Relaxed crystal structures

LiNiRh2 (Imm2), relaxed in r2SCAN:
{"group": "Imm2", "cell": {"a": 2.622, "b": 8.245, "c": 4.629}, "sites": [["Li", "2a", 0, 0, 0], ["Ni", "2b", 0, 0.5, 0.0174], ["Rh", "4d", 0, 0.242, 0.3272]]}

LaNiO2 (P4/mmm), relaxed in r2SCAN:
{"group": "P4/mmm", "cell": {"a": 3.955, "c": 3.359}, "sites": [["La", "1d", 0.5, 0.5, 0.5], ["Ni", "1a", 0, 0, 0], ["O", "2f", 0, 0.5, 0]]}

Li2NiN (P6/mmm), relaxed in r2SCAN:
{"group": "P6/mmm", "cell": {"a": 3.761, "c": 3.488}, "sites": [["Li", "2c", "1/3", "2/3", 0], ["Ni", "1b", 0, 0, 0.5], ["N", "1a", 0, 0, 0]]}

LiNiPd2 (I4/mmm), relaxed in r2SCAN:
{"group": "I4/mmm", "cell": {"a": 3.916, "c": 6.788}, "sites": [["Li", "2a", 0, 0, 0], ["Ni", "2b", 0, 0, 0.5], ["Pd", "4d", 0, 0.5, 0.25]]}

NiPd2Zn (I4/mmm), relaxed in r2SCAN:
{"group": "I4/mmm", "cell": {"a": 3.998, "c": 6.722}, "sites": [["Zn", "2a", 0, 0, 0], ["Ni", "2b", 0, 0, 0.5], ["Pd", "4d", 0, 0.5, 0.25]]}

Na2NiN (P-3m1), relaxed in r2SCAN:
{"group": "P-3m1", "cell": {"a": 4.527, "c": 3.465}, "sites": [["Na", "2d", "1/3", "2/3", 0.3532], ["Ni", "1a", 0, 0, 0], ["N", "1b", 0, 0, 0.5]]}

NiPt2Zn (I4/mmm), relaxed in PBE:
{"group": "I4/mmm", "cell": {"a": 3.946, "c": 7.202}, "sites": [["Zn", "2a", 0, 0, 0], ["Ni", "2b", 0, 0, 0.5], ["Pt", "4d", 0, 0.5, 0.25]]}

NiPd2H (P-3m1), relaxed in r2SCAN:
{"group": "P-3m1", "cell": {"a": 2.784, "c": 6.536}, "sites": [["Ni", "1a", 0, 0, 0], ["Pd", "2d", "1/3", "2/3", 0.3133], ["H", "1b", 0, 0, 0.5]]}

MgNiPt2 (I4/mmm), relaxed in PBE:
{"group": "I4/mmm", "cell": {"a": 3.964, "c": 7.431}, "sites": [["Mg", "2a", 0, 0, 0], ["Ni", "2b", 0, 0, 0.5], ["Pt", "4d", 0, 0.5, 0.25]]}

LiNiPd2 (Cmmm), relaxed in r2SCAN:
{"group": "Cmmm", "cell": {"a": 5.513, "b": 6.927, "c": 2.706}, "sites": [["Li", "2a", 0, 0, 0], ["Ni", "2b", 0.5, 0, 0], ["Pd", "4f", 0.25, 0.25, 0.5]]}

LiNiPd2 (P2/m), relaxed in r2SCAN:
{"group": "P2/m", "cell": {"a": 4.792, "b": 2.694, "c": 4.443, "beta": 112.02}, "sites": [["Li", "1a", 0, 0, 0], ["Ni", "1e", 0.5, 0.5, 0], ["Pd", "1g", 0.5, 0, 0.5], ["Pd", "1f", 0, 0.5, 0.5]]}

LiNiPd2 (P4mm), relaxed in r2SCAN:
{"group": "P4mm", "cell": {"a": 2.724, "c": 14.189}, "sites": [["Ni", "1a", 0, 0, 0], ["Ni", "1b", 0.5, 0.5, 0.1006], ["Pd", "1a", 0, 0, 0.2242], ["Li", "1b", 0.5, 0.5, 0.3538], ["Pd", "1a", 0, 0, 0.4804], ["Li", "1b", 0.5, 0.5, 0.6083], ["Pd", "1a", 0, 0, 0.7342], ["Pd", "1b", 0.5, 0.5, 0.8778]]}
